Relaxed point defects in K3TmV2O8 (P-3m1)

Each is one defect in a periodic cell, named by the atoms that it adds and removes. Nearby atoms may have rearranged, and its site needn't be the most stable one. Unless it was free, the lattice is the bulk crystal's, which may come from another functional.

K in place of one O atom (K13O31Tm4V8, charge +3), relaxed in r2SCAN:
56
Lattice="-5.8718 0 7.4898 -5.8718 0 -7.4898 0 -10.1703 0" pbc="T T T"
O -5.98 -3.414 -7.204
V -5.912 -3.441 -5.541
O -4.55 -9.352 -5.232
K -5.94 -6.901 -5.079
O -4.435 -4.197 -5.001
O -7.217 -4.39 -4.932
O -5.961 -1.807 -4.947
Tm -8.742 -5.149 -3.645
Tm -5.559 -0.2 -3.603
O -5.563 -8.45 -2.568
O -2.766 -3.365 -2.537
O -7.295 -0.758 -2.461
K -8.746 -8.514 -2.372
O -4.212 -6.064 -2.351
O -8.574 -3.338 -2.432
K -5.715 -3.52 -2.304
O -4.142 -0.925 -2.323
K -2.634 -8.587 -2.142
O -6.92 -6.174 -2.124
V -8.677 -1.677 -1.928
V -2.738 -1.818 -1.764
V -5.46 -6.992 -1.723
O -8.799 -1.648 -0.264
K -9.503 -4.285 -0.098
O -2.78 -2.047 -0.138
K -11.522 -0.213 -0.052
O -4.963 -7.365 0.014
K -2.64 -4.821 0.023
K -6.224 -0.257 0.087
O -5.548 -3.699 0.246
O -8.496 -8.615 0.291
K -7.499 -6.158 0.373
O -2.462 -8.854 0.533
V -3.713 -8.085 1.261
V -8.876 -8.62 1.92
V -5.759 -3.499 1.878
O -4.578 -9.228 2.205
O -7.234 -4.341 2.315
K -2.935 -1.437 2.285
O -3.113 -6.89 2.36
K -8.73 -1.838 2.379
O -5.9 -1.833 2.374
O -8.822 -6.982 2.51
O -7.628 -9.481 2.746
O -4.455 -4.245 2.746
K -5.905 -6.804 2.773
Tm -8.698 -5.135 3.718
Tm -5.856 -0.073 3.755
O -4.194 -0.937 4.857
O -7.087 -5.967 5.031
O -5.705 -8.429 5.053
K -5.802 -3.413 5.11
O -7.175 -0.978 5.233
O -4.244 -6.014 5.304
V -5.741 -6.821 5.752
O -5.9 -6.853 7.387

K in place of one O atom (K13O31Tm4V8, charge +2, atomic moments summing to 0.9 μB), loosely relaxed in r2SCAN:
56
Lattice="-5.8718 0 7.4898 -5.8718 0 -7.4898 0 -10.1703 0" pbc="T T T"
O -5.956 -3.381 -7.226
V -5.919 -3.404 -5.56
O -4.519 -9.341 -5.234
K -5.97 -6.91 -5.059
O -7.242 -4.333 -4.97
O -4.444 -4.156 -5.004
O -5.981 -1.765 -4.981
Tm -8.671 -5.206 -3.62
Tm -5.568 -0.167 -3.589
O -2.735 -3.34 -2.556
O -5.718 -8.51 -2.539
O -7.302 -0.838 -2.473
K -8.717 -8.519 -2.38
O -8.62 -3.372 -2.416
O -7.027 -6.124 -2.268
O -4.236 -5.945 -2.327
K -5.733 -3.529 -2.305
O -4.158 -0.931 -2.314
K -2.698 -8.557 -2.088
V -8.693 -1.716 -1.91
V -5.514 -6.961 -1.766
V -2.741 -1.808 -1.764
O -8.781 -1.694 -0.242
K -9.516 -4.39 -0.088
O -2.779 -2.047 -0.136
O -4.803 -7.437 0.004
K -2.732 -4.833 0.028
K -11.579 -0.212 -0.028
K -6.194 -0.205 0.06
O -8.467 -8.591 0.277
K -7.365 -6.141 0.334
O -5.556 -3.709 0.255
O -2.382 -8.939 0.587
V -3.655 -8.124 1.259
V -8.852 -8.598 1.906
V -5.75 -3.506 1.895
O -4.559 -9.242 2.232
O -7.219 -4.349 2.339
K -2.943 -1.453 2.299
O -3.063 -6.904 2.362
K -8.713 -1.829 2.388
O -5.89 -1.834 2.395
O -8.81 -6.953 2.469
O -7.606 -9.454 2.741
O -4.442 -4.259 2.736
K -5.845 -6.79 2.78
Tm -8.738 -5.146 3.737
Tm -5.844 -0.059 3.76
O -4.21 -0.953 4.889
O -7.112 -5.991 5.023
O -5.72 -8.443 5.092
K -5.799 -3.421 5.094
O -7.193 -0.945 5.236
O -4.289 -6.016 5.265
V -5.762 -6.822 5.756
O -5.902 -6.797 7.397

Tm in place of one O atom (K12O31Tm5V8, charge +1, atomic moments summing to 1.9 μB), loosely relaxed in r2SCAN:
56
Lattice="-5.8718 0 7.4898 -5.8718 0 -7.4898 0 -10.1703 0" pbc="T T T"
V -5.925 -3.418 -5.592
O -7.348 -9.44 -5.285
O -4.327 -9.208 -5.326
K -5.805 -6.845 -5.159
O -4.414 -4.201 -5.232
O -5.853 -1.804 -4.994
O -7.173 -4.314 -4.804
Tm -5.838 -10.118 -3.852
Tm -2.971 -5.093 -3.786
Tm -8.725 -5.162 -3.564
O -2.928 -3.267 -2.6
O -4.239 -0.766 -2.605
O -6.007 -8.405 -2.54
O -4.536 -5.839 -2.526
O -8.846 -3.254 -2.505
O -7.34 -0.862 -2.47
K -2.956 -8.464 -2.374
K -8.854 -8.527 -2.267
K -5.833 -3.297 -2.236
V -5.931 -6.748 -2.006
V -8.761 -1.653 -1.859
V -2.95 -1.679 -1.885
O -7.584 -5.814 -1.723
K -9.813 -4.488 -0.32
O -8.774 -1.763 -0.195
O -3.217 -1.745 -0.245
K -5.733 -10.01 -0.066
K -2.9 -5.207 0.009
K -0.05 -0.209 -0.024
O -3.073 -8.233 0.224
O -8.009 -8.115 0.162
O -5.816 -4.288 0.179
O -0.325 -3.369 0.242
Tm -7.309 -5.966 0.387
V -8.663 -8.46 1.745
V -5.764 -3.615 1.797
V -2.9 -8.525 1.85
O -8.629 -6.753 2.256
O -7.198 -4.517 2.331
O -5.903 -1.935 2.344
K -2.935 -1.785 2.348
O -4.303 -9.386 2.442
K -8.783 -1.695 2.358
O -4.358 -4.319 2.548
O -7.404 -9.343 2.568
K -5.584 -6.971 2.68
O -2.8 -7.011 2.721
Tm -5.861 -0.121 3.716
O -4.598 -5.956 5.017
K -5.985 -3.406 5.013
O -5.884 -8.455 5.054
O -7.383 -6.034 5.071
O -4.313 -0.832 5.082
O -7.312 -0.934 5.172
V -5.953 -6.827 5.668
O -5.878 -6.729 7.321

Tm in place of one O atom (K12O31Tm5V8, charge +3), loosely relaxed in r2SCAN:
56
Lattice="-5.8718 0 7.4898 -5.8718 0 -7.4898 0 -10.1703 0" pbc="T T T"
V -5.938 -3.451 -5.552
O -4.286 -9.163 -5.378
O -7.32 -9.401 -5.327
K -5.85 -6.845 -5.182
O -4.441 -4.289 -5.203
O -5.835 -1.833 -4.964
O -7.216 -4.326 -4.793
Tm -5.865 -10.141 -3.869
Tm -2.992 -5.072 -3.707
Tm -8.757 -5.158 -3.552
O -2.947 -3.257 -2.591
O -4.235 -0.731 -2.645
O -5.964 -8.363 -2.528
O -8.769 -3.283 -2.464
O -7.335 -0.828 -2.483
O -4.502 -5.906 -2.403
K -8.875 -8.562 -2.3
K -2.91 -8.481 -2.316
K -5.821 -3.253 -2.215
V -5.932 -6.747 -1.986
V -8.746 -1.653 -1.883
V -2.954 -1.645 -1.913
O -7.463 -5.859 -1.754
K -9.812 -4.368 -0.296
O -3.219 -1.662 -0.276
O -8.792 -1.714 -0.219
K -5.634 -10.107 -0.082
K -2.748 -5.257 0.042
O -8.133 -8.025 0.148
O -3.157 -8.163 0.248
O -5.836 -4.309 0.217
O -0.347 -3.41 0.288
Tm -7.42 -5.923 0.449
V -8.643 -8.442 1.747
V -5.813 -3.638 1.812
V -2.902 -8.509 1.852
O -5.915 -1.957 2.187
O -8.523 -6.796 2.342
O -7.268 -4.487 2.306
K -2.907 -1.768 2.299
K -8.814 -1.696 2.339
O -7.397 -9.368 2.447
O -4.281 -9.4 2.445
O -4.478 -4.321 2.63
K -5.55 -6.983 2.66
O -2.81 -7.006 2.754
Tm -5.836 -0.114 3.711
O -5.878 -8.445 4.948
O -7.331 -5.995 5.042
O -4.316 -0.9 5.01
O -4.536 -5.963 5.132
K -6.006 -3.386 5.08
O -7.314 -0.919 5.115
V -5.943 -6.847 5.656
O -5.992 -6.894 7.304
K -5.92 -0.162 7.425

Tm in place of one O atom (K12O31Tm5V8, charge +2, atomic moments summing to 0.9 μB), loosely relaxed in r2SCAN:
56
Lattice="-5.8718 0 7.4898 -5.8718 0 -7.4898 0 -10.1703 0" pbc="T T T"
V -5.916 -3.432 -5.575
O -4.299 -9.193 -5.386
O -7.335 -9.426 -5.306
K -5.827 -6.851 -5.171
O -4.402 -4.226 -5.235
O -5.833 -1.816 -4.986
O -7.167 -4.323 -4.784
Tm -5.857 -10.132 -3.856
Tm -2.987 -5.081 -3.745
Tm -8.722 -5.167 -3.548
O -2.931 -3.26 -2.604
O -4.236 -0.748 -2.625
O -6.007 -8.399 -2.541
O -4.548 -5.83 -2.494
O -8.85 -3.26 -2.512
O -7.347 -0.859 -2.492
K -8.866 -8.539 -2.268
K -2.932 -8.48 -2.337
K -5.837 -3.278 -2.241
V -5.913 -6.765 -1.969
V -8.762 -1.659 -1.871
V -2.953 -1.664 -1.899
O -7.569 -5.824 -1.72
K -9.846 -4.47 -0.336
O -3.22 -1.72 -0.262
O -8.756 -1.77 -0.209
K -5.698 -10.084 -0.077
K -2.823 -5.194 0.033
K -0.052 -0.227 -0.031
O -3.108 -8.198 0.241
O -8.031 -8.116 0.172
O -5.838 -4.243 0.196
O -0.343 -3.378 0.266
Tm -7.376 -5.93 0.395
V -8.648 -8.444 1.756
V -5.78 -3.632 1.814
V -2.901 -8.521 1.856
O -8.607 -6.775 2.288
O -5.912 -1.958 2.288
K -2.912 -1.781 2.321
K -8.8 -1.69 2.345
O -4.297 -9.396 2.447
O -7.168 -4.544 2.365
O -4.377 -4.302 2.536
O -7.418 -9.337 2.558
K -5.569 -6.982 2.655
O -2.799 -7.013 2.741
Tm -5.844 -0.109 3.735
O -5.884 -8.45 5.023
O -4.61 -5.941 4.998
K -5.995 -3.388 5.041
O -7.395 -6.034 5.083
O -4.325 -0.848 5.081
O -7.313 -0.927 5.153
V -5.953 -6.824 5.654
O -5.859 -6.74 7.305

Tm in place of one K atom (K11O32Tm5V8, charge +2), loosely relaxed in r2SCAN:
56
Lattice="-5.8718 0 7.4898 -5.8718 0 -7.4898 0 -10.1703 0" pbc="T T T"
O -5.875 -6.804 -7.476
O -5.859 -3.429 -7.319
V -5.867 -3.454 -5.656
O -7.192 -9.26 -5.454
O -4.557 -9.259 -5.451
Tm -5.886 -7.334 -5.393
O -7.265 -4.276 -5.05
O -5.899 -1.818 -5.051
O -4.441 -4.212 -5.042
Tm -5.876 -0.064 -3.833
Tm -8.766 -5.096 -3.688
Tm -2.973 -5.09 -3.689
O -5.881 -8.054 -3.271
O -2.968 -3.253 -2.505
O -8.754 -3.25 -2.518
O -7.432 -0.713 -2.5
O -4.321 -0.728 -2.506
K -5.872 -3.379 -2.34
K -8.831 -8.432 -2.224
K -2.915 -8.427 -2.231
O -7.295 -5.834 -2.228
O -4.458 -5.829 -2.24
V -5.874 -6.794 -2.003
V -8.778 -1.642 -1.856
V -2.967 -1.641 -1.854
O -5.866 -7.534 -0.533
O -8.705 -1.704 -0.201
O -3.051 -1.695 -0.198
K -8.89 -4.82 0
K -2.869 -4.8 -0.002
K -5.83 -0.157 -0.004
O -5.848 -3.465 0.24
O -3.261 -8.256 0.294
O -8.503 -8.206 0.303
V -8.891 -8.414 1.878
V -2.867 -8.434 1.87
V -5.87 -3.435 1.892
K -5.876 -6.815 1.993
K -8.792 -1.735 2.381
K -2.95 -1.743 2.388
O -9.439 -6.87 2.539
O -2.331 -6.882 2.523
O -7.277 -4.301 2.463
O -4.463 -4.287 2.485
O -5.881 -1.778 2.492
O -4.194 -9.157 2.722
O -7.555 -9.132 2.724
Tm -5.877 -10.147 3.81
O -7.276 -5.999 5.133
O -4.469 -5.994 5.137
K -5.869 -3.41 5.074
O -7.377 -0.867 5.128
O -4.375 -0.883 5.12
O -5.869 -8.399 5.198
V -5.872 -6.786 5.767
K -5.868 -0.478 7.438

Tm in place of one K atom (K11O32Tm5V8, charge +1, atomic moments summing to 0.9 μB), relaxed in r2SCAN:
56
Lattice="-5.8718 0 7.4898 -5.8718 0 -7.4898 0 -10.1703 0" pbc="T T T"
O -5.876 -6.775 -7.472
O -5.868 -3.417 -7.34
V -5.867 -3.437 -5.673
O -7.179 -9.253 -5.426
O -4.569 -9.253 -5.429
Tm -5.883 -7.38 -5.362
O -5.892 -1.805 -5.071
O -7.274 -4.221 -5.047
O -4.435 -4.174 -5.049
Tm -5.876 -0.046 -3.861
Tm -8.745 -5.127 -3.708
Tm -2.996 -5.122 -3.709
O -5.875 -8.052 -3.204
O -8.763 -3.263 -2.515
O -2.969 -3.267 -2.503
O -7.426 -0.736 -2.506
O -4.321 -0.746 -2.516
K -5.874 -3.365 -2.352
K -8.819 -8.443 -2.277
K -2.927 -8.439 -2.286
O -7.29 -5.81 -2.205
O -4.459 -5.806 -2.212
V -5.873 -6.773 -1.962
V -8.776 -1.655 -1.853
V -2.969 -1.655 -1.852
O -5.868 -7.48 -0.477
O -8.691 -1.714 -0.196
O -3.066 -1.703 -0.195
K -8.919 -4.908 0.01
K -2.842 -4.892 0.007
K -5.831 -0.111 0.004
O -8.529 -8.181 0.243
O -3.228 -8.227 0.232
O -5.858 -3.467 0.235
V -8.861 -8.412 1.839
V -2.895 -8.427 1.832
V -5.87 -3.447 1.888
K -5.871 -6.83 2.062
K -8.792 -1.702 2.385
K -2.951 -1.711 2.391
O -9.485 -6.855 2.549
O -2.284 -6.863 2.54
O -7.274 -4.313 2.467
O -4.461 -4.299 2.477
O -5.878 -1.795 2.498
O -7.528 -9.151 2.726
O -4.222 -9.168 2.724
Tm -5.876 -10.135 3.799
O -7.276 -6.009 5.123
O -4.47 -6.007 5.126
K -5.87 -3.415 5.062
O -7.375 -0.885 5.132
O -4.373 -0.891 5.128
O -5.872 -8.411 5.227
V -5.873 -6.79 5.777
K -5.872 -0.431 7.447

V in place of one O atom (K12O31Tm4V9, charge +1, atomic moments summing to 1.8 μB), loosely relaxed in r2SCAN:
56
Lattice="-5.8718 0 7.4898 -5.8718 0 -7.4898 0 -10.1703 0" pbc="T T T"
O -5.991 -3.33 -7.292
V -5.905 -3.337 -5.63
K -5.842 -6.831 -5.191
O -7.326 -9.339 -5.088
O -4.436 -4.113 -5.127
O -7.225 -4.244 -4.953
O -5.9 -1.737 -4.969
O -4.297 -9.288 -4.888
Tm -5.872 -10.123 -3.632
Tm -8.706 -5.103 -3.594
O -2.794 -3.239 -2.698
O -4.365 -5.879 -2.582
O -8.876 -3.27 -2.457
K -5.72 -3.246 -2.53
K -8.827 -8.5 -2.332
K -2.911 -8.473 -2.331
O -6.017 -8.4 -2.251
O -7.377 -0.894 -2.338
O -4.316 -0.863 -2.346
V -5.746 -6.698 -1.922
O -7.286 -5.589 -1.861
V -8.818 -1.688 -1.771
V -2.877 -1.714 -1.839
O -2.866 -1.946 -0.198
V -6.727 -5.041 -0.085
K -9.679 -4.918 -0.074
K -2.698 -4.936 -0.079
O -8.833 -1.831 -0.117
O -5.45 -3.662 0.045
K -5.94 -0.069 0.019
K -11.661 -0.04 0.028
O -8.966 -8.687 0.191
O -2.939 -8.293 0.251
V -8.818 -8.514 1.831
O -7.178 -4.596 1.84
V -5.723 -3.478 1.81
V -2.879 -8.486 1.895
O -8.865 -6.841 2.284
O -4.291 -9.362 2.443
O -7.343 -9.258 2.4
K -5.728 -6.925 2.398
O -6.006 -1.867 2.432
K -2.906 -1.693 2.401
K -8.833 -1.625 2.415
O -4.432 -4.245 2.645
O -2.829 -6.932 2.689
Tm -8.733 -5.076 3.55
Tm -5.863 -0.031 3.741
O -7.185 -5.9 4.821
O -5.891 -8.409 5.016
O -4.413 -6.026 5.09
K -5.848 -3.326 5.083
O -7.365 -0.802 5.134
O -4.345 -0.841 5.112
V -5.892 -6.773 5.584
O -6.031 -6.648 7.238

V in place of one O atom (K12O31Tm4V9, charge +3, atomic moments summing to 1.8 μB), loosely relaxed in r2SCAN:
56
Lattice="-5.8718 0 7.4898 -5.8718 0 -7.4898 0 -10.1703 0" pbc="T T T"
V -5.892 -3.423 -5.595
O -7.277 -9.358 -5.465
K -5.855 -6.832 -5.229
O -4.437 -4.282 -5.155
O -5.81 -1.807 -4.997
O -7.233 -4.286 -4.914
Tm -5.832 -10.071 -3.962
Tm -8.743 -5.111 -3.6
O -2.865 -3.204 -2.724
O -7.377 -0.758 -2.687
O -4.237 -0.709 -2.706
O -5.853 -8.309 -2.527
O -8.773 -3.26 -2.448
K -5.799 -3.194 -2.373
O -4.456 -5.747 -2.302
K -2.825 -8.495 -1.993
K -8.86 -8.447 -1.95
V -2.956 -1.635 -1.981
V -5.798 -6.707 -1.935
V -8.718 -1.596 -1.949
O -7.337 -5.779 -1.818
O -3.285 -1.77 -0.352
O -8.546 -1.505 -0.298
K -9.757 -4.646 -0.223
K -5.747 -0.193 -0.066
K -2.718 -4.946 -0.025
V -7.105 -5.66 0.123
O -5.851 -4.095 0.079
O -0.199 -3.343 0.237
O -3.297 -7.843 0.475
O -8.113 -7.252 0.561
V -5.85 -3.724 1.77
O -10.107 -9.235 1.865
V -8.667 -8.306 1.91
V -2.894 -8.467 1.969
O -7.215 -4.817 2.1
K -2.888 -1.734 2.237
K -8.821 -1.622 2.248
O -7.357 -9.335 2.341
O -6.033 -2.114 2.325
O -4.225 -9.481 2.478
K -5.569 -7.034 2.454
O -4.43 -4.375 2.459
O -2.712 -7.118 3.059
O -8.943 -7.196 3.152
Tm -8.789 -5.098 3.738
Tm -5.855 -0.036 3.74
O -5.892 -8.368 4.891
O -4.52 -5.891 5.031
O -7.289 -5.841 5.127
K -5.904 -3.312 5.086
O -4.348 -0.874 5.06
O -7.325 -0.838 5.161
V -5.902 -6.765 5.601
O -5.805 -6.833 7.249
K -5.829 -0.3 7.428

V in place of one O atom (K12O31Tm4V9, charge -1), loosely relaxed in r2SCAN:
56
Lattice="-5.8718 0 7.4898 -5.8718 0 -7.4898 0 -10.1703 0" pbc="T T T"
O -5.836 -3.724 -7.253
V -5.886 -3.434 -5.606
O -4.361 -9.28 -5.264
O -5.955 -1.731 -5.294
O -7.413 -9.269 -5.24
K -5.803 -6.765 -5.098
O -7.267 -4.244 -4.885
O -4.437 -4.06 -4.877
Tm -5.858 -0.006 -3.907
Tm -8.8 -5.154 -3.657
Tm -2.919 -5.105 -3.607
K -8.829 -8.815 -2.734
O -7.393 -1.006 -2.676
O -4.321 -1.013 -2.696
K -2.936 -8.472 -2.507
O -4.643 -5.87 -2.51
O -5.816 -8.603 -2.446
O -8.84 -3.409 -2.339
K -5.826 -3.436 -2.324
O -2.839 -3.371 -2.216
V -5.974 -6.936 -1.859
O -9.782 -6.212 -1.922
V -8.791 -1.711 -1.906
V -2.939 -1.666 -1.855
V -8.029 -6.679 -0.921
O -0.156 -7.119 -0.154
O -8.73 -1.559 -0.231
O -3.073 -1.379 -0.219
K -0.097 -9.984 -0.094
O -8.667 -8.202 -0.057
O -6.398 -6.492 -0.101
K -5.831 -0.229 -0.088
O -3.063 -8.21 0.047
K -2.862 -5.254 0.034
O -5.753 -3.401 0.248
K -8.953 -4.177 0.287
V -8.801 -8.407 1.705
V -2.984 -8.444 1.694
V -5.873 -3.436 1.908
O -4.354 -9.354 2.267
O -7.406 -9.304 2.324
K -2.961 -1.732 2.329
K -5.939 -6.803 2.402
K -8.793 -1.584 2.379
O -3.012 -6.888 2.491
O -7.366 -4.13 2.471
O -5.843 -1.791 2.463
O -8.796 -6.865 2.571
O -4.535 -4.307 2.674
Tm -5.891 -10.144 3.653
O -5.715 -8.342 4.867
O -4.353 -0.933 4.942
O -6.955 -5.854 4.984
O -7.396 -0.852 4.999
K -5.879 -3.298 5.152
V -5.663 -6.811 5.745

V in place of one O atom (K12O31Tm4V9, charge +2, atomic moments summing to 0.9 μB), loosely relaxed in r2SCAN:
56
Lattice="-5.8718 0 7.4898 -5.8718 0 -7.4898 0 -10.1703 0" pbc="T T T"
O -6.026 -3.341 -7.253
V -5.875 -3.417 -5.589
O -7.272 -9.381 -5.432
K -5.857 -6.82 -5.201
O -4.42 -4.272 -5.147
O -5.797 -1.803 -4.988
O -7.224 -4.279 -4.918
Tm -5.824 -10.052 -3.922
Tm -2.926 -5.105 -3.701
Tm -8.744 -5.108 -3.605
O -2.838 -3.188 -2.699
O -7.377 -0.788 -2.684
O -4.222 -0.713 -2.688
O -5.91 -8.357 -2.514
O -8.834 -3.236 -2.478
K -5.81 -3.217 -2.352
O -4.461 -5.681 -2.287
K -2.859 -8.47 -2.044
K -8.828 -8.419 -1.98
V -2.934 -1.624 -1.958
V -5.785 -6.713 -1.918
O -7.42 -5.75 -1.867
V -8.739 -1.585 -1.949
O -3.267 -1.745 -0.328
O -8.575 -1.501 -0.296
K -9.694 -4.691 -0.212
K -11.69 -0.242 -0.064
K -5.728 -0.086 -0.097
V -7.084 -5.746 -0.018
K -2.815 -4.991 -0.001
O -5.991 -4.122 0.097
O -3.201 -7.885 0.441
O -8.109 -7.271 0.536
V -5.869 -3.72 1.794
O -10.113 -9.231 1.886
V -8.664 -8.303 1.899
V -2.882 -8.485 1.958
O -7.165 -4.807 2.24
O -7.355 -9.345 2.325
K -2.893 -1.757 2.256
K -8.821 -1.63 2.254
O -4.239 -9.489 2.427
K -5.571 -7.02 2.422
O -4.399 -4.38 2.404
O -6.023 -2.087 2.366
O -2.74 -7.116 3.026
O -8.91 -7.177 3.137
Tm -5.857 -0.056 3.701
O -5.909 -8.357 4.837
O -4.562 -5.874 4.995
K -5.899 -3.329 5.087
O -4.345 -0.814 5.062
O -7.323 -5.868 5.231
O -7.31 -0.819 5.172
V -5.902 -6.786 5.605
O -5.697 -6.93 7.245

V in place of one O atom (K12O31Tm4V9, charge +4, atomic moments summing to 1 μB), loosely relaxed in r2SCAN:
56
Lattice="-5.8718 0 7.4898 -5.8718 0 -7.4898 0 -10.1703 0" pbc="T T T"
V -5.899 -3.417 -5.587
O -7.292 -9.333 -5.493
K -5.864 -6.823 -5.203
O -4.439 -4.276 -5.159
O -5.816 -1.798 -4.991
O -7.234 -4.286 -4.902
Tm -5.865 -10.086 -3.966
Tm -8.735 -5.115 -3.599
O -2.883 -3.197 -2.741
O -7.384 -0.743 -2.679
O -4.251 -0.689 -2.714
O -5.843 -8.295 -2.488
O -8.735 -3.276 -2.442
K -5.797 -3.192 -2.369
O -4.45 -5.77 -2.327
K -8.855 -8.455 -1.996
K -2.777 -8.509 -1.983
V -2.973 -1.626 -1.995
V -5.737 -6.735 -1.85
V -8.71 -1.608 -1.946
O -7.279 -5.831 -1.789
O -3.302 -1.773 -0.369
O -8.541 -1.523 -0.296
K -9.77 -4.57 -0.231
K -5.709 -0.207 -0.064
K -2.638 -4.96 -0.012
O -5.866 -4.256 0.047
V -7.132 -5.678 0.142
O -0.227 -3.327 0.25
O -3.408 -7.847 0.446
O -8.072 -7.155 0.558
V -5.849 -3.758 1.753
O -10.095 -9.225 1.871
V -2.921 -8.458 1.934
V -8.666 -8.315 1.924
O -7.234 -4.838 2.062
O -6.052 -2.156 2.247
K -2.89 -1.73 2.226
K -8.828 -1.626 2.247
O -7.362 -9.328 2.333
O -4.226 -9.475 2.493
K -5.563 -7.025 2.49
O -4.455 -4.382 2.479
O -2.732 -7.102 3.016
O -8.922 -7.195 3.137
Tm -8.791 -5.07 3.733
Tm -5.835 -0.002 3.789
O -5.877 -8.359 4.933
O -4.495 -5.888 5.055
O -7.27 -5.829 5.091
K -5.911 -3.291 5.097
O -4.351 -0.903 5.059
O -7.338 -0.835 5.139
V -5.894 -6.738 5.62
O -5.834 -6.756 7.27
K -5.841 -0.333 7.432

V in place of one Tm atom (K12O32Tm3V9, charge +2), relaxed in r2SCAN:
56
Lattice="-5.8718 0 7.4898 -5.8718 0 -7.4898 0 -10.1703 0" pbc="T T T"
O -5.87 -2.942 -7.218
V -5.872 -3.192 -5.587
K -5.873 -6.68 -5.184
O -7.265 -4.09 -5.09
O -4.48 -4.091 -5.087
O -7.227 -9.396 -4.826
O -4.526 -9.397 -4.835
O -5.874 -1.567 -4.802
V -5.872 -10.165 -3.752
O -5.87 -8.61 -2.677
O -7.216 -0.767 -2.664
O -4.519 -0.766 -2.668
O -7.262 -6.081 -2.465
O -4.481 -6.081 -2.461
O -8.675 -3.265 -2.509
O -3.065 -3.266 -2.508
K -5.869 -3.464 -2.381
K -8.844 -8.454 -2.29
K -2.9 -8.457 -2.29
V -8.655 -1.62 -1.979
V -3.087 -1.62 -1.978
V -5.872 -6.963 -1.939
O -5.874 -7.144 -0.299
O -8.518 -1.562 -0.341
O -3.227 -1.566 -0.339
K -8.735 -5.079 -0.033
K -3.013 -5.071 -0.032
K -5.867 -0.15 -0.028
O -5.873 -3.496 0.171
O -9.137 -8.626 0.292
O -2.606 -8.628 0.292
V -5.874 -3.44 1.825
V -8.966 -8.559 1.927
V -2.781 -8.558 1.927
K -8.776 -1.718 2.243
K -2.97 -1.718 2.241
K -5.873 -6.842 2.298
O -7.495 -9.328 2.423
O -4.255 -9.325 2.419
O -7.297 -4.253 2.417
O -4.45 -4.251 2.418
O -5.874 -1.794 2.413
O -8.921 -6.912 2.456
O -2.827 -6.91 2.452
Tm -8.82 -5.089 3.719
Tm -2.924 -5.089 3.717
Tm -5.873 -0.005 3.705
O -5.872 -8.365 4.954
O -7.297 -5.905 5.041
O -4.446 -5.905 5.04
O -7.489 -0.858 4.993
O -4.248 -0.855 4.986
K -5.871 -3.343 5.174
V -5.871 -6.74 5.604
O -5.87 -6.779 7.255
K -5.874 -10.018 7.446

V in place of one Tm atom (K12O32Tm3V9, charge +1, atomic moments summing to 0.9 μB), loosely relaxed in r2SCAN:
56
Lattice="-5.8718 0 7.4898 -5.8718 0 -7.4898 0 -10.1703 0" pbc="T T T"
O -5.863 -2.996 -7.243
V -5.869 -3.203 -5.603
K -5.877 -6.724 -5.162
O -7.267 -4.095 -5.09
O -4.475 -4.101 -5.086
O -7.278 -9.368 -4.868
O -4.48 -9.38 -4.875
O -5.866 -1.587 -4.85
V -5.873 -10.166 -3.757
Tm -2.956 -5.088 -3.771
O -5.878 -8.585 -2.646
O -7.263 -0.786 -2.633
O -4.469 -0.796 -2.639
O -7.268 -6.071 -2.465
O -4.478 -6.075 -2.461
O -8.692 -3.276 -2.496
O -3.045 -3.284 -2.498
K -5.867 -3.428 -2.405
K -8.832 -8.476 -2.329
K -2.916 -8.484 -2.327
V -5.875 -6.955 -1.927
V -8.67 -1.627 -1.947
V -3.069 -1.632 -1.948
O -5.881 -7.112 -0.281
O -8.543 -1.58 -0.301
O -3.203 -1.587 -0.302
K -5.865 -0.143 -0.053
K -0.006 -10.024 -0.007
K -8.747 -5.074 -0.033
K -3.001 -5.063 -0.032
O -5.873 -3.497 0.155
O -9.097 -8.613 0.261
O -2.645 -8.61 0.262
V -5.873 -3.44 1.811
V -8.947 -8.551 1.905
V -2.803 -8.544 1.905
K -5.872 -6.849 2.307
K -8.789 -1.696 2.288
K -2.952 -1.686 2.287
O -7.473 -9.32 2.423
O -4.281 -9.313 2.421
O -8.908 -6.898 2.444
O -2.844 -6.888 2.443
O -7.292 -4.255 2.41
O -4.452 -4.25 2.411
O -5.873 -1.799 2.407
Tm -2.916 -5.084 3.716
Tm -5.872 -0.009 3.711
O -5.872 -8.363 4.965
O -7.293 -5.909 5.038
O -4.451 -5.906 5.037
O -7.464 -0.87 5.004
O -4.27 -0.864 5.001
K -5.872 -3.334 5.149
V -5.871 -6.74 5.612
O -5.869 -6.762 7.265
